Relaxed structures: P-43m Cu3NbSe4(110) on Fd-3m La2Hf2O7(110)

2 cells of Cu3NbSe4(110) on 1 of La2Hf2O7(110), with [1-10] along [1-10]; the film is strained by −4.5% and −4.5% in the plane and +3.5% along its normal. The learned potential PET-MAD placed the film on the substrate, for up to three pairs of terminations. DFT then relaxed up to 6 Å on each side of the interface, with the rest of the substrate held and the rest of the film rigid, and the same atoms of each slab alone.

The interface (36 Cu, 20 Hf, 20 La, 12 Nb, 70 O and 48 Se atoms), relaxed in r2SCAN+rVV10:
206
Lattice="7.5917 0 0 0 10.7363 0 0 0 60.48" pbc="T T F"
O 1.687 8.109 7.454
O 5.905 8.106 7.458
La 3.79 9.571 7.663
Hf 7.59 9.229 7.797
O 1.476 0.012 8.015
O 6.118 0.011 8.013
O 3.797 0.723 9.292
La 1.924 6.697 9.425
La 5.668 6.697 9.424
O 0 2.124 9.545
O 3.796 5.185 9.534
O 3.793 8.301 9.481
Hf 1.805 1.203 9.615
Hf 5.788 1.2 9.615
O 0.001 5.505 9.562
O 0.002 8.545 9.609
O 2.256 2.701 10.98
O 5.335 2.703 10.977
O 1.581 10.7 11.117
O 6.01 10.699 11.119
La 7.59 4.045 11.28
Hf 3.795 4.097 11.306
Hf 0 9.323 11.507
La 3.795 9.255 11.521
O 2.236 5.364 11.803
O 5.355 5.362 11.805
O 1.579 8.074 11.793
O 6.014 8.072 11.79
O 3.796 0 13.326
La 1.898 1.342 13.326
La 5.694 1.342 13.326
O 0 2.684 13.326
O 3.796 3.165 13.326
O 0 5.849 13.326
Hf 1.898 6.71 13.326
Hf 5.694 6.71 13.326
O 3.796 7.572 13.326
O 0 10.256 13.326
O 2.238 5.368 14.884
O 5.354 5.368 14.884
O 1.558 8.052 14.884
O 6.034 8.052 14.884
La 0 4.026 15.224
Hf 3.796 4.026 15.224
Hf 0 9.394 15.224
La 3.796 9.394 15.224
O 1.558 0 15.564
O 6.034 0 15.564
O 2.238 2.684 15.564
O 5.354 2.684 15.564
O 3.796 0.481 17.122
Hf 1.898 1.342 17.122
Hf 5.694 1.342 17.122
O 0 2.203 17.122
O 3.796 4.887 17.122
O 0 5.368 17.122
La 1.898 6.71 17.122
La 5.694 6.71 17.122
O 3.796 8.052 17.122
O 0 8.533 17.122
O 1.558 0 18.68
O 6.034 0 18.68
O 2.238 2.684 18.68
O 5.354 2.684 18.68
La 0 4.026 19.02
Hf 3.796 4.026 19.02
Hf 0 9.394 19.02
La 3.796 9.394 19.02
O 2.238 5.368 19.36
O 5.354 5.368 19.36
O 1.558 8.052 19.36
O 6.034 8.052 19.36
O 3.776 0.017 20.914
La 1.912 1.406 20.899
La 5.651 1.428 20.892
O 3.759 3.183 20.945
O 0.003 5.869 20.876
Hf 1.888 6.67 20.903
Hf 5.71 6.665 20.914
O 3.802 7.565 20.916
O 0.047 10.269 20.926
O 0.003 2.711 20.951
O 5.362 5.347 22.443
O 1.564 8.064 22.427
O 2.227 5.351 22.451
O 6.042 8.043 22.471
La 3.805 9.239 22.703
Hf 0.002 9.334 22.746
La 7.59 4.022 22.994
Hf 3.79 4.114 22.96
O 5.947 10.72 23.03
O 5.342 2.712 23.165
O 1.587 10.694 23.238
O 2.253 2.707 23.334
Hf 5.732 1.228 24.533
Hf 1.795 1.246 24.687
O 7.549 2.125 24.709
O 3.812 5.169 24.711
O 0.032 5.513 24.662
O 0.101 8.528 24.655
La 1.948 6.705 24.769
La 5.691 6.69 24.816
O 3.817 8.296 24.772
O 3.782 0.842 25.079
O 6.154 10.573 25.878
O 1.427 0.158 26.455
Hf 7.568 9.22 26.487
O 5.913 8.086 26.736
La 3.974 9.566 26.657
O 1.782 8.125 26.825
Cu 0.906 0.893 28.184
Se 7.315 5.332 28.254
Cu 1.2 7.165 28.359
Se 6.361 10.526 28.696
Se 1.527 2.3 30.032
Cu 7.33 3.925 30.197
Nb 7.019 6.606 30.331
Se 4.909 7.8 30.439
Nb 6.92 1.275 30.487
Se 5.126 2.856 30.501
Se 1.305 8.213 30.494
Cu 6.733 9.288 30.72
Se 7.135 5.19 32.331
Cu 1.367 1.341 32.391
Cu 1.31 6.773 32.448
Cu 5.101 1.48 32.479
Se 3.21 5.27 32.496
Cu 5.192 6.612 32.505
Se 3.261 10.654 32.477
Se 6.984 10.734 32.591
Nb 3.22 1.289 34.514
Se 1.212 2.691 34.515
Se 5.227 2.683 34.513
Cu 3.219 3.985 34.516
Nb 3.22 6.657 34.514
Se 1.212 8.059 34.515
Se 5.227 8.051 34.513
Cu 3.219 9.353 34.516
Se 3.225 5.288 36.548
Se 3.225 10.657 36.548
Cu 1.327 1.382 36.571
Cu 5.122 1.382 36.573
Se 7.022 5.29 36.596
Cu 1.327 6.75 36.571
Cu 5.122 6.75 36.573
Se 7.022 10.658 36.596
Nb 7.016 1.289 38.629
Se 1.431 2.683 38.628
Se 5.008 2.691 38.63
Cu 7.015 3.985 38.631
Nb 7.016 6.657 38.629
Se 1.431 8.051 38.628
Se 5.008 8.059 38.63
Cu 7.015 9.353 38.631
Cu 1.326 1.382 40.688
Cu 5.123 1.382 40.686
Se 3.226 5.29 40.711
Se 7.021 5.288 40.663
Cu 1.326 6.75 40.688
Cu 5.123 6.75 40.686
Se 3.226 10.658 40.711
Se 7.021 10.657 40.663
Nb 3.22 1.289 42.744
Se 1.212 2.691 42.746
Se 5.227 2.683 42.743
Cu 3.219 3.985 42.746
Nb 3.22 6.657 42.744
Se 1.212 8.059 42.746
Se 5.227 8.051 42.743
Cu 3.219 9.353 42.746
Cu 1.327 1.382 44.801
Cu 5.122 1.382 44.803
Se 3.225 5.288 44.778
Se 7.022 5.29 44.826
Cu 1.327 6.75 44.801
Cu 5.122 6.75 44.803
Se 3.225 10.657 44.778
Se 7.022 10.658 44.826
Nb 7.016 1.289 46.859
Se 1.431 2.683 46.859
Se 5.008 2.691 46.861
Cu 7.015 3.985 46.861
Nb 7.016 6.657 46.859
Se 1.431 8.051 46.859
Se 5.008 8.059 46.861
Cu 7.015 9.353 46.861
Cu 5.082 1.345 48.877
Se 7.014 5.287 48.883
Cu 5.082 6.713 48.877
Se 7.014 10.655 48.883
Cu 1.298 1.443 48.954
Se 3.168 5.302 48.997
Cu 1.298 6.812 48.954
Se 3.168 10.67 48.997
Se 5.285 2.701 50.854
Se 5.285 8.069 50.854
Nb 3.202 1.313 51.021
Se 1.233 2.698 51.013
Cu 3.255 3.997 51.023
Nb 3.202 6.681 51.021
Se 1.233 8.066 51.013
Cu 3.255 9.365 51.023
Cu 5.351 1.04 52.478
Cu 5.351 6.409 52.478
Se 3.429 5.277 53.052
Se 3.429 10.645 53.052

The strained slab of P-43m Cu3NbSe4(110) alone (36 Cu, 12 Nb and 48 Se atoms), relaxed in r2SCAN+rVV10:
96
Lattice="7.5917 0 0 0 10.7363 0 0 0 38.4" pbc="T T F"
Se 7.226 5.288 6.837
Se 7.22 10.657 6.836
Cu 1.517 1.136 7.344
Cu 1.522 6.503 7.35
Nb 7.007 1.308 8.877
Se 5.037 2.698 8.88
Cu 7.064 3.998 8.867
Nb 7.008 6.676 8.877
Se 5.037 8.063 8.878
Cu 7.062 9.366 8.867
Se 1.497 2.707 9.042
Se 1.497 8.078 9.044
Cu 5.112 1.434 10.936
Se 6.976 5.287 10.907
Cu 5.112 6.801 10.935
Se 6.975 10.655 10.907
Cu 1.282 1.341 11.011
Se 3.225 5.296 11.001
Cu 1.282 6.71 11.012
Se 3.225 10.664 11.001
Nb 3.229 1.298 13.028
Se 1.221 2.701 13.03
Se 5.236 2.692 13.028
Cu 3.228 3.994 13.03
Nb 3.229 6.666 13.028
Se 1.221 8.069 13.03
Se 5.236 8.06 13.028
Cu 3.228 9.362 13.03
Cu 1.336 1.391 15.085
Cu 5.13 1.392 15.088
Se 3.234 5.298 15.062
Se 7.031 5.299 15.111
Cu 1.336 6.76 15.085
Cu 5.13 6.76 15.088
Se 3.234 10.666 15.062
Se 7.031 10.667 15.111
Nb 7.025 1.298 17.144
Se 1.44 2.692 17.143
Se 5.016 2.701 17.145
Cu 7.024 3.994 17.146
Nb 7.025 6.666 17.144
Se 1.44 8.06 17.143
Se 5.016 8.069 17.145
Cu 7.024 9.362 17.146
Cu 1.335 1.392 19.203
Cu 5.132 1.391 19.2
Se 3.235 5.299 19.226
Se 7.03 5.298 19.178
Cu 1.335 6.76 19.203
Cu 5.132 6.76 19.2
Se 3.235 10.667 19.226
Se 7.03 10.666 19.178
Nb 3.229 1.298 21.259
Se 1.221 2.701 21.26
Se 5.236 2.692 21.258
Cu 3.228 3.994 21.261
Nb 3.229 6.666 21.259
Se 1.221 8.069 21.26
Se 5.236 8.06 21.258
Cu 3.228 9.362 21.261
Cu 1.336 1.391 23.316
Cu 5.13 1.392 23.318
Se 3.234 5.298 23.293
Se 7.031 5.299 23.341
Cu 1.336 6.76 23.316
Cu 5.13 6.76 23.318
Se 3.234 10.666 23.293
Se 7.031 10.667 23.341
Nb 7.025 1.298 25.374
Se 1.44 2.692 25.373
Se 5.016 2.701 25.375
Cu 7.024 3.994 25.376
Nb 7.025 6.666 25.374
Se 1.44 8.06 25.373
Se 5.016 8.069 25.375
Cu 7.024 9.362 25.376
Cu 5.091 1.354 27.392
Se 7.023 5.297 27.398
Cu 5.091 6.723 27.392
Se 7.023 10.665 27.398
Cu 1.307 1.453 27.469
Se 3.177 5.311 27.512
Cu 1.307 6.821 27.469
Se 3.177 10.68 27.512
Se 5.294 2.711 29.368
Se 5.294 8.079 29.368
Nb 3.211 1.323 29.536
Se 1.242 2.708 29.527
Cu 3.264 4.007 29.538
Nb 3.211 6.691 29.536
Se 1.242 8.076 29.527
Cu 3.264 9.375 29.538
Cu 5.36 1.05 30.992
Cu 5.36 6.418 30.992
Se 3.438 5.287 31.567
Se 3.438 10.655 31.567
